Relaxed structures: I-42d CuBSe2(101) on Pnma GeS(001)

4 cells of CuBSe2(101) on 3 of GeS(001), with [010] along [100]; the film is strained by −0.3% and −1.7% in the plane and +0.7% along its normal. The learned potential PET-MAD placed the film on the substrate, for up to three pairs of terminations. DFT then relaxed up to 6 Å on each side of the interface, with the rest of the substrate held and the rest of the film rigid, and the same atoms of each slab alone.

The interface (32 B, 32 Cu, 60 Ge, 60 S and 64 Se atoms), relaxed in r2SCAN+rVV10:
248
Lattice="0 10.5188 0 -10.8062 0 0 0 0 56" pbc="T T F"
Ge -8.098 0.469 7.282
Ge -4.496 0.469 7.282
Ge -0.894 0.469 7.282
S -9.899 1.477 8.552
S -6.296 1.477 8.552
S -2.694 1.477 8.552
S -8.102 8.924 8.566
S -4.5 8.924 8.566
S -0.898 8.924 8.566
Ge -9.907 3.919 9.041
Ge -6.305 3.919 9.041
Ge -2.703 3.919 9.041
Ge -9.903 9.251 10.161
Ge -6.301 9.251 10.161
Ge -2.699 9.251 10.161
S -8.106 3.632 10.619
S -4.504 3.632 10.619
S -0.902 3.632 10.619
S -9.904 6.888 10.744
S -6.302 6.888 10.744
S -2.7 6.888 10.744
Ge -8.098 1.262 11.349
Ge -4.496 1.262 11.349
Ge -0.894 1.262 11.349
Ge -8.101 6.58 12.337
Ge -4.499 6.58 12.337
Ge -0.897 6.58 12.337
S -9.898 1.608 12.935
S -6.296 1.608 12.935
S -2.693 1.608 12.935
S -8.105 8.924 13.044
S -4.503 8.924 13.044
S -0.9 8.924 13.044
Ge -9.906 3.96 13.593
Ge -6.304 3.96 13.593
Ge -2.702 3.96 13.593
Ge -9.906 9.219 14.639
Ge -6.304 9.219 14.639
Ge -2.702 9.219 14.639
S -8.105 3.664 15.188
S -4.503 3.664 15.188
S -0.9 3.664 15.188
S -9.906 6.854 15.249
S -6.304 6.854 15.249
S -2.702 6.854 15.249
Ge -8.105 1.299 15.797
Ge -4.503 1.299 15.797
Ge -0.9 1.299 15.797
Ge -8.105 6.559 16.844
Ge -4.503 6.559 16.844
Ge -0.9 6.559 16.844
S -9.906 1.595 17.392
S -6.304 1.595 17.392
S -2.702 1.595 17.392
S -8.105 8.924 17.453
S -4.503 8.924 17.453
S -0.9 8.924 17.453
Ge -9.906 3.96 18.002
Ge -6.304 3.96 18.002
Ge -2.702 3.96 18.002
Ge -9.906 9.219 19.049
Ge -6.304 9.219 19.049
Ge -2.702 9.219 19.049
S -8.105 3.664 19.597
S -4.503 3.664 19.597
S -0.9 3.664 19.597
S -9.906 6.854 19.658
S -6.304 6.854 19.658
S -2.702 6.854 19.658
Ge -8.105 1.299 20.207
Ge -4.503 1.299 20.207
Ge -0.9 1.299 20.207
Ge -8.105 6.559 21.253
Ge -4.503 6.559 21.253
Ge -0.9 6.559 21.253
S -9.906 1.595 21.802
S -6.304 1.595 21.802
S -2.702 1.595 21.802
S -8.105 8.924 21.863
S -4.503 8.924 21.863
S -0.9 8.924 21.863
Ge -9.906 3.96 22.411
Ge -6.304 3.96 22.411
Ge -2.702 3.96 22.411
Ge -9.906 9.219 23.458
Ge -6.304 9.219 23.458
Ge -2.702 9.219 23.458
S -8.104 3.664 24.007
S -4.502 3.67 24.018
S -0.899 3.667 24.005
S -2.695 6.836 24.078
S -9.886 6.862 24.066
S -6.302 6.861 24.075
Ge -8.122 1.313 24.716
Ge -4.48 1.324 24.701
Ge -0.902 1.32 24.704
Ge -4.5 6.511 25.632
Ge -0.878 6.506 25.648
Ge -8.102 6.515 25.671
S -9.94 1.62 26.302
S -6.274 1.591 26.289
S -2.687 1.624 26.337
S -4.477 8.912 26.274
S -0.876 8.914 26.278
S -8.107 8.961 26.35
Ge -2.657 3.985 26.87
Ge -6.419 3.932 26.96
Ge -9.81 3.978 26.992
Ge -9.94 9.22 27.912
Ge -2.674 9.159 27.874
Ge -6.244 9.301 27.851
S -2.603 6.693 28.185
S -9.817 6.762 28.41
S -6.355 6.828 28.396
S -8.111 3.474 28.545
S -4.519 3.702 28.457
S -0.848 3.728 28.558
Ge -4.457 5.836 29.453
Ge -0.854 5.855 29.668
Ge -8.068 7.309 29.924
Cu -8.256 3.023 30.72
Cu -8.776 9.078 31.215
Se -2.537 3.315 31.449
Se -7.988 0.686 31.461
Se -8.251 5.431 31.512
Cu -3.787 6.633 31.488
Se -2.602 8.543 31.457
Cu -3.611 1.395 31.602
Cu -1.128 6.664 31.926
Cu -6.497 4.089 32.299
Cu -1.159 1.643 32.429
Cu -6.573 9.479 32.355
Se -9.917 2.723 32.918
Se -9.978 7.897 32.879
Se -4.577 10.505 33.038
Se -4.588 5.239 33.098
B -8.441 1.333 33.348
B -8.458 6.515 33.301
B -2.979 9.178 33.341
B -2.963 3.947 33.352
Se -6.756 7.646 33.798
Se -6.733 2.431 33.926
Se -1.314 5.138 33.852
Se -1.316 10.33 33.873
B -10.476 4.024 34.445
B -10.463 9.252 34.447
B -5.057 1.378 34.527
B -5.077 6.632 34.531
Se -8.917 0.023 34.856
Se -3.474 2.655 34.893
Se -8.922 5.302 34.876
Se -3.508 7.916 34.886
Cu -1.683 1.314 35.649
Cu -7.13 9.175 35.596
Cu -7.128 3.967 35.66
Cu -1.71 6.585 35.656
Se -5.503 0.294 36.24
Se -0.08 2.955 36.206
Se -0.082 8.197 36.209
Se -5.504 5.574 36.254
Cu -9.225 1.355 36.79
Cu -3.822 3.985 36.79
Cu -9.225 6.614 36.79
Cu -3.822 9.244 36.79
Se -2.052 0.062 37.613
Se -7.455 2.692 37.613
Se -2.052 5.321 37.613
Se -7.455 7.951 37.613
B -5.902 1.375 37.974
B -0.499 4.004 37.974
B -5.902 6.634 37.974
B -0.499 9.264 37.974
Se -4.236 2.458 38.554
Se -9.639 5.088 38.554
Se -4.236 7.718 38.554
Se -9.639 10.347 38.554
B -2.576 1.376 39.142
B -7.979 4.006 39.142
B -2.576 6.635 39.142
B -7.979 9.265 39.142
Se -6.419 0.058 39.499
Se -1.016 2.687 39.499
Se -6.419 5.317 39.499
Se -1.016 7.947 39.499
Cu -10.043 1.356 40.317
Cu -4.64 3.985 40.317
Cu -10.043 6.615 40.317
Cu -4.64 9.245 40.317
Se -2.991 0.315 40.886
Se -8.394 2.945 40.886
Se -2.991 5.574 40.886
Se -8.394 8.204 40.886
Cu -6.738 1.355 41.449
Cu -1.335 3.985 41.449
Cu -6.738 6.614 41.449
Cu -1.335 9.244 41.449
Se -10.37 0.062 42.272
Se -4.967 2.692 42.272
Se -10.37 5.321 42.272
Se -4.967 7.951 42.272
B -3.414 1.375 42.633
B -8.817 4.004 42.633
B -3.414 6.634 42.633
B -8.817 9.264 42.633
Se -1.748 2.458 43.213
Se -7.151 5.088 43.213
Se -1.748 7.718 43.213
Se -7.151 10.347 43.213
B -0.076 1.374 43.788
B -5.479 4.004 43.788
B -0.076 6.634 43.788
B -5.479 9.264 43.788
Se -3.927 0.054 44.155
Se -9.33 2.684 44.155
Se -3.927 5.314 44.155
Se -9.33 7.944 44.155
Cu -7.541 1.371 44.995
Cu -2.138 4 44.995
Cu -7.541 6.63 44.995
Cu -2.138 9.26 44.995
Se -0.461 0.327 45.527
Se -5.864 2.956 45.527
Se -0.461 5.586 45.527
Se -5.864 8.216 45.527
Cu -4.299 1.3 46.129
Cu -9.702 3.929 46.129
Cu -4.299 6.559 46.129
Cu -9.702 9.189 46.129
Se -2.485 2.61 46.891
Se -7.888 5.24 46.891
Se -2.485 7.869 46.891
Se -7.888 10.499 46.891
B -0.794 1.379 47.291
B -6.197 4.009 47.291
B -0.794 6.639 47.291
B -6.197 9.269 47.291
B -8.221 1.659 47.845
B -2.818 4.288 47.845
B -8.221 6.918 47.845
B -2.818 9.548 47.845
Se -10.018 2.484 48.013
Se -4.615 5.114 48.013
Se -10.018 7.744 48.013
Se -4.615 10.373 48.013
Se -1.35 0.023 48.717
Se -6.754 2.653 48.717
Se -1.35 5.282 48.717
Se -6.754 7.912 48.717

The strained slab of I-42d CuBSe2(101) alone (32 B, 32 Cu and 64 Se atoms), relaxed in r2SCAN+rVV10:
128
Lattice="0 10.5188 0 -10.8062 0 0 0 0 30.72" pbc="T T F"
Se -7.901 0.701 6.687
Se -2.498 3.331 6.688
Se -7.901 5.96 6.687
Se -2.498 8.59 6.687
Cu -3.639 1.459 6.945
Cu -9.042 4.088 6.945
Cu -3.639 6.718 6.944
Cu -9.042 9.348 6.945
Cu -1.229 1.595 7.712
Cu -6.632 4.225 7.712
Cu -1.229 6.854 7.712
Cu -6.632 9.484 7.712
Se -9.98 2.605 8.321
Se -4.577 5.235 8.32
Se -9.98 7.864 8.32
Se -4.577 10.494 8.321
B -8.367 1.294 8.607
B -2.964 3.924 8.607
B -8.367 6.553 8.607
B -2.963 9.182 8.606
Se -6.723 2.434 9.214
Se -1.32 5.064 9.214
Se -6.723 7.694 9.214
Se -1.32 10.323 9.214
B -5.05 1.369 9.816
B -10.453 3.999 9.816
B -5.049 6.628 9.816
B -10.453 9.258 9.816
Se -8.889 0.031 10.174
Se -3.486 2.66 10.174
Se -8.889 5.29 10.174
Se -3.486 7.92 10.174
Cu -1.702 1.328 10.973
Cu -7.105 3.958 10.973
Cu -1.702 6.588 10.973
Cu -7.105 9.217 10.973
Se -5.463 0.298 11.554
Se -0.06 2.928 11.554
Se -5.463 5.557 11.554
Se -0.06 8.187 11.554
Cu -9.194 1.341 12.11
Cu -3.791 3.971 12.11
Cu -9.194 6.601 12.11
Cu -3.791 9.23 12.11
Se -2.02 0.048 12.934
Se -7.423 2.678 12.934
Se -2.02 5.308 12.934
Se -7.423 7.938 12.934
B -5.87 1.361 13.294
B -0.467 3.991 13.294
B -5.87 6.62 13.294
B -0.467 9.25 13.294
Se -4.205 2.445 13.875
Se -9.608 5.074 13.875
Se -4.205 7.704 13.875
Se -9.608 10.334 13.875
B -2.545 1.362 14.462
B -7.948 3.992 14.462
B -2.545 6.622 14.462
B -7.948 9.251 14.462
Se -6.388 0.044 14.82
Se -0.985 2.674 14.82
Se -6.388 5.303 14.82
Se -0.985 7.933 14.82
Cu -10.011 1.342 15.637
Cu -4.608 3.972 15.637
Cu -10.011 6.601 15.637
Cu -4.608 9.231 15.637
Se -2.959 0.301 16.206
Se -8.363 2.931 16.206
Se -2.959 5.561 16.206
Se -8.363 8.191 16.206
Cu -6.706 1.341 16.769
Cu -1.303 3.971 16.769
Cu -6.706 6.601 16.769
Cu -1.303 9.23 16.769
Se -10.339 0.048 17.593
Se -4.936 2.678 17.593
Se -10.339 5.308 17.593
Se -4.936 7.938 17.593
B -3.383 1.361 17.953
B -8.786 3.991 17.953
B -3.383 6.62 17.953
B -8.786 9.25 17.953
Se -1.717 2.445 18.534
Se -7.12 5.074 18.534
Se -1.717 7.704 18.534
Se -7.12 10.334 18.534
B -0.045 1.361 19.109
B -5.448 3.99 19.109
B -0.045 6.62 19.109
B -5.448 9.25 19.109
Se -3.896 0.041 19.475
Se -9.299 2.671 19.475
Se -3.896 5.3 19.475
Se -9.299 7.93 19.475
Cu -7.51 1.357 20.316
Cu -2.107 3.987 20.316
Cu -7.51 6.616 20.316
Cu -2.107 9.246 20.316
Se -0.429 0.313 20.847
Se -5.833 2.943 20.847
Se -0.429 5.572 20.847
Se -5.833 8.202 20.847
Cu -4.267 1.286 21.449
Cu -9.67 3.916 21.449
Cu -4.267 6.545 21.449
Cu -9.67 9.175 21.449
Se -2.453 2.596 22.211
Se -7.856 5.226 22.211
Se -2.453 7.856 22.211
Se -7.856 10.485 22.211
B -0.763 1.366 22.612
B -6.166 3.996 22.612
B -0.763 6.625 22.612
B -6.166 9.255 22.612
B -8.189 1.645 23.166
B -2.786 4.275 23.166
B -8.189 6.905 23.166
B -2.786 9.534 23.166
Se -9.987 2.471 23.333
Se -4.584 5.101 23.333
Se -9.987 7.73 23.333
Se -4.584 10.36 23.333
Se -1.319 0.009 24.038
Se -6.722 2.639 24.038
Se -1.319 5.269 24.038
Se -6.722 7.899 24.038

The interface (32 B, 32 Cu, 60 Ge, 60 S and 64 Se atoms), relaxed in r2SCAN+rVV10:
248
Lattice="0 10.5188 0 -10.8062 0 0 0 0 56" pbc="T T F"
Ge -8.098 0.469 7.178
Ge -4.496 0.469 7.178
Ge -0.894 0.469 7.178
S -9.899 1.477 8.448
S -6.296 1.477 8.448
S -2.694 1.477 8.448
S -8.102 8.924 8.462
S -4.5 8.924 8.462
S -0.898 8.924 8.462
Ge -9.907 3.919 8.937
Ge -6.305 3.919 8.937
Ge -2.703 3.919 8.937
Ge -9.903 9.251 10.057
Ge -6.301 9.251 10.057
Ge -2.699 9.251 10.057
S -8.106 3.632 10.515
S -4.504 3.632 10.515
S -0.902 3.632 10.515
S -9.904 6.888 10.64
S -6.302 6.888 10.64
S -2.7 6.888 10.64
Ge -8.098 1.262 11.244
Ge -4.496 1.262 11.244
Ge -0.894 1.262 11.244
Ge -8.101 6.58 12.232
Ge -4.499 6.58 12.232
Ge -0.897 6.58 12.232
S -9.898 1.608 12.831
S -6.296 1.608 12.831
S -2.693 1.608 12.831
S -8.105 8.924 12.94
S -4.503 8.924 12.94
S -0.9 8.924 12.94
Ge -9.906 3.96 13.488
Ge -6.304 3.96 13.488
Ge -2.702 3.96 13.488
Ge -9.906 9.219 14.535
Ge -6.304 9.219 14.535
Ge -2.702 9.219 14.535
S -8.105 3.664 15.084
S -4.503 3.664 15.084
S -0.9 3.664 15.084
S -9.906 6.854 15.144
S -6.304 6.854 15.144
S -2.702 6.854 15.144
Ge -8.105 1.299 15.693
Ge -4.503 1.299 15.693
Ge -0.9 1.299 15.693
Ge -8.105 6.559 16.74
Ge -4.503 6.559 16.74
Ge -0.9 6.559 16.74
S -9.906 1.595 17.288
S -6.304 1.595 17.288
S -2.702 1.595 17.288
S -8.105 8.924 17.349
S -4.503 8.924 17.349
S -0.9 8.924 17.349
Ge -9.906 3.96 17.898
Ge -6.304 3.96 17.898
Ge -2.702 3.96 17.898
Ge -9.906 9.219 18.944
Ge -6.304 9.219 18.944
Ge -2.702 9.219 18.944
S -8.105 3.664 19.493
S -4.503 3.664 19.493
S -0.9 3.664 19.493
S -9.906 6.854 19.554
S -6.304 6.854 19.554
S -2.702 6.854 19.554
Ge -8.105 1.299 20.102
Ge -4.503 1.299 20.102
Ge -0.9 1.299 20.102
Ge -8.105 6.559 21.149
Ge -4.503 6.559 21.149
Ge -0.9 6.559 21.149
S -9.906 1.595 21.698
S -6.304 1.595 21.698
S -2.702 1.595 21.698
S -8.105 8.924 21.758
S -4.503 8.924 21.758
S -0.9 8.924 21.758
Ge -9.906 3.96 22.307
Ge -6.304 3.96 22.307
Ge -2.702 3.96 22.307
Ge -9.906 9.219 23.354
Ge -6.304 9.219 23.354
Ge -2.702 9.219 23.354
S -8.109 3.662 23.908
S -4.489 3.66 23.9
S -0.906 3.668 23.897
S -9.924 6.867 23.985
S -6.31 6.866 24.019
S -2.699 6.864 23.986
Ge -8.125 1.309 24.588
Ge -4.458 1.308 24.592
Ge -0.92 1.318 24.586
Ge -8.123 6.521 25.586
Ge -4.498 6.512 25.586
Ge -0.909 6.519 25.566
S -6.279 1.573 26.14
S -9.958 1.641 26.181
S -2.666 1.649 26.225
S -8.143 8.923 26.261
S -4.513 8.903 26.266
S -0.913 8.909 26.288
Ge -6.269 3.935 26.633
Ge -9.91 4.028 26.723
Ge -2.686 4.024 26.863
Ge -9.914 9.28 27.84
Ge -2.732 9.281 27.829
Ge -6.335 9.053 27.891
S -8.088 3.517 28.134
S -6.336 6.657 28.089
S -4.52 3.57 28.324
S -0.816 3.833 28.536
S -9.824 6.795 28.473
S -2.776 6.787 28.532
Ge -7.94 5.53 29.516
Ge -0.866 5.973 29.515
Ge -4.668 5.598 29.65
Se -2.554 4.501 31.417
Se -2.498 10.021 31.44
Se -7.901 2.054 31.462
Se -7.98 7.544 31.603
B -1.008 5.803 31.664
Se -10.009 4.84 32.12
Se -4.677 2.232 32.196
Se -4.656 7.586 32.189
Se -10.068 10.177 32.158
B -1.05 0.485 32.355
B -6.474 3.072 32.381
B -6.442 8.415 32.475
B -2.994 8.616 32.847
B -8.498 0.755 32.914
B -8.514 6.012 32.88
B -3.098 3.307 32.955
Se -1.423 7.265 33.114
Se -6.794 4.814 33.215
Se -1.384 2.142 33.323
Se -6.785 10.102 33.351
Cu -10.384 3.495 34.027
Cu -4.974 6.076 34.017
Cu -10.493 8.639 33.958
Cu -4.925 0.799 34.086
Se -8.85 7.043 34.65
Se -3.365 9.644 34.63
Se -8.832 1.81 34.654
Se -3.41 4.42 34.654
Cu -7.122 3.412 35.095
Cu -1.723 6.042 35.114
Cu -7.131 8.619 35.133
Cu -1.715 0.731 35.173
Se -5.359 2.062 36.015
Se -10.774 4.69 36.013
Se -5.35 7.305 36.006
Se -10.742 9.911 35.985
B -9.207 0.727 36.371
B -3.8 3.362 36.38
B -9.213 5.984 36.379
B -3.791 8.616 36.373
Se -2.128 2.266 36.944
Se -7.532 4.896 36.944
Se -2.128 7.526 36.944
Se -7.532 10.155 36.944
B -5.872 0.719 37.531
B -0.468 3.349 37.531
B -5.872 5.978 37.531
B -0.468 8.608 37.531
Se -9.715 2.037 37.888
Se -4.311 4.667 37.888
Se -9.715 7.297 37.888
Se -4.311 9.927 37.888
Cu -2.532 0.739 38.706
Cu -7.935 3.369 38.706
Cu -2.532 5.999 38.706
Cu -7.935 8.628 38.706
Se -6.287 1.78 39.275
Se -0.883 4.41 39.275
Se -6.287 7.039 39.275
Se -0.883 9.669 39.275
Cu -10.033 0.74 39.838
Cu -4.63 3.37 39.838
Cu -10.033 5.999 39.838
Cu -4.63 8.629 39.838
Se -2.86 2.033 40.661
Se -8.263 4.663 40.661
Se -2.86 7.292 40.661
Se -8.263 9.922 40.661
B -6.71 0.72 41.022
B -1.307 3.35 41.022
B -6.71 5.98 41.022
B -1.307 8.609 41.022
Se -10.447 2.266 41.603
Se -5.044 4.896 41.603
Se -10.447 7.526 41.603
Se -5.044 10.155 41.603
B -3.384 0.719 42.19
B -8.787 3.349 42.19
B -3.384 5.978 42.19
B -8.787 8.608 42.19
Se -7.227 2.037 42.547
Se -1.824 4.667 42.547
Se -7.227 7.297 42.547
Se -1.824 9.927 42.547
Cu -0.044 0.739 43.365
Cu -5.448 3.369 43.365
Cu -0.044 5.999 43.365
Cu -5.448 8.628 43.365
Se -3.786 1.782 43.926
Se -9.189 4.412 43.926
Se -3.786 7.041 43.926
Se -9.189 9.671 43.926
Cu -7.534 0.738 44.486
Cu -2.131 3.368 44.486
Cu -7.534 5.998 44.486
Cu -2.131 8.627 44.486
Se -0.35 2.05 45.315
Se -5.754 4.68 45.315
Se -0.35 7.31 45.315
Se -5.754 9.939 45.315
B -4.192 0.717 45.668
B -9.595 3.347 45.668
B -4.192 5.977 45.668
B -9.595 8.607 45.668
Se -7.915 2.269 46.247
Se -2.512 4.899 46.247
Se -7.915 7.529 46.247
Se -2.512 10.159 46.247
B -0.877 0.772 46.881
B -6.28 3.402 46.881
B -0.877 6.031 46.881
B -6.28 8.661 46.881
Se -4.653 2.105 47.167
Se -10.056 4.734 47.167
Se -4.653 7.364 47.167
Se -10.056 9.994 47.167
Cu -8.01 0.481 47.76
Cu -2.607 3.111 47.76
Cu -8.01 5.74 47.76
Cu -2.607 8.37 47.76
Cu -5.62 0.625 48.526
Cu -0.217 3.254 48.526
Cu -5.62 5.884 48.526
Cu -0.217 8.514 48.526
Se -1.358 1.381 48.794
Se -6.761 4.011 48.794
Se -1.358 6.641 48.794
Se -6.761 9.271 48.794

The strained slab of I-42d CuBSe2(101) alone (32 B, 32 Cu and 64 Se atoms), relaxed in r2SCAN+rVV10:
128
Lattice="0 10.5188 0 -10.8062 0 0 0 0 30.72" pbc="T T F"
Se -7.91 2.076 6.7
Se -2.506 4.706 6.7
Se -7.91 7.336 6.7
Se -2.506 9.966 6.7
Se -4.657 2.263 7.387
Se -10.059 4.893 7.387
Se -4.657 7.522 7.387
Se -10.059 10.152 7.387
B -1.057 0.445 7.604
B -6.461 3.075 7.604
B -1.058 5.704 7.604
B -6.461 8.334 7.604
B -8.489 0.733 8.12
B -3.086 3.363 8.121
B -8.489 5.993 8.12
B -3.086 8.622 8.12
Se -1.395 2.14 8.512
Se -6.798 4.77 8.512
Se -1.395 7.4 8.512
Se -6.798 10.03 8.512
Cu -4.99 0.816 9.259
Cu -10.393 3.446 9.259
Cu -4.99 6.075 9.259
Cu -10.393 8.705 9.259
Se -8.819 1.783 9.878
Se -3.416 4.413 9.878
Se -8.819 7.042 9.878
Se -3.416 9.672 9.878
Cu -1.727 0.747 10.38
Cu -7.13 3.377 10.38
Cu -1.727 6.006 10.38
Cu -7.13 8.636 10.38
Se -5.352 2.049 11.244
Se -10.755 4.679 11.244
Se -5.351 7.309 11.244
Se -10.755 9.938 11.244
B -9.204 0.733 11.612
B -3.801 3.363 11.612
B -9.204 5.993 11.612
B -3.801 8.623 11.612
Se -2.128 2.272 12.183
Se -7.531 4.902 12.183
Se -2.128 7.531 12.183
Se -7.531 10.161 12.183
B -5.872 0.724 12.77
B -0.468 3.354 12.77
B -5.872 5.984 12.77
B -0.468 8.614 12.77
Se -9.714 2.043 13.128
Se -4.311 4.673 13.128
Se -9.714 7.302 13.128
Se -4.311 9.932 13.128
Cu -2.532 0.745 13.946
Cu -7.935 3.374 13.946
Cu -2.532 6.004 13.946
Cu -7.935 8.634 13.946
Se -6.286 1.785 14.515
Se -0.883 4.415 14.515
Se -6.286 7.045 14.515
Se -0.883 9.674 14.515
Cu -10.033 0.745 15.077
Cu -4.63 3.375 15.077
Cu -10.033 6.005 15.077
Cu -4.63 8.634 15.077
Se -2.859 2.038 15.901
Se -8.262 4.668 15.901
Se -2.859 7.298 15.901
Se -8.262 9.927 15.901
B -6.71 0.726 16.262
B -1.307 3.355 16.262
B -6.71 5.985 16.262
B -1.307 8.615 16.262
Se -10.447 2.272 16.842
Se -5.044 4.902 16.842
Se -10.447 7.531 16.842
Se -5.044 10.161 16.842
B -3.384 0.724 17.429
B -8.787 3.354 17.429
B -3.384 5.984 17.429
B -8.787 8.614 17.429
Se -7.227 2.043 17.787
Se -1.824 4.673 17.787
Se -7.227 7.302 17.787
Se -1.824 9.932 17.787
Cu -0.044 0.745 18.605
Cu -5.447 3.374 18.605
Cu -0.044 6.004 18.605
Cu -5.447 8.634 18.605
Se -3.786 1.787 19.166
Se -9.189 4.417 19.166
Se -3.786 7.047 19.166
Se -9.189 9.677 19.166
Cu -7.534 0.744 19.726
Cu -2.131 3.373 19.726
Cu -7.534 6.003 19.726
Cu -2.131 8.633 19.726
Se -0.35 2.056 20.555
Se -5.753 4.685 20.555
Se -0.35 7.315 20.555
Se -5.753 9.945 20.555
B -4.192 0.723 20.907
B -9.595 3.353 20.907
B -4.192 5.982 20.907
B -9.595 8.612 20.907
Se -7.915 2.275 21.486
Se -2.512 4.904 21.486
Se -7.915 7.534 21.486
Se -2.512 10.164 21.486
B -0.877 0.777 22.12
B -6.28 3.407 22.12
B -0.877 6.037 22.12
B -6.28 8.666 22.12
Se -4.653 2.11 22.407
Se -10.056 4.74 22.407
Se -4.653 7.37 22.407
Se -10.056 9.999 22.407
Cu -8.01 0.486 22.999
Cu -2.607 3.116 22.999
Cu -8.01 5.746 22.999
Cu -2.607 8.376 22.999
Cu -5.62 0.63 23.765
Cu -0.217 3.26 23.765
Cu -5.62 5.889 23.765
Cu -0.217 8.519 23.765
Se -1.358 1.387 24.034
Se -6.761 4.017 24.034
Se -1.358 6.646 24.034
Se -6.761 9.276 24.034
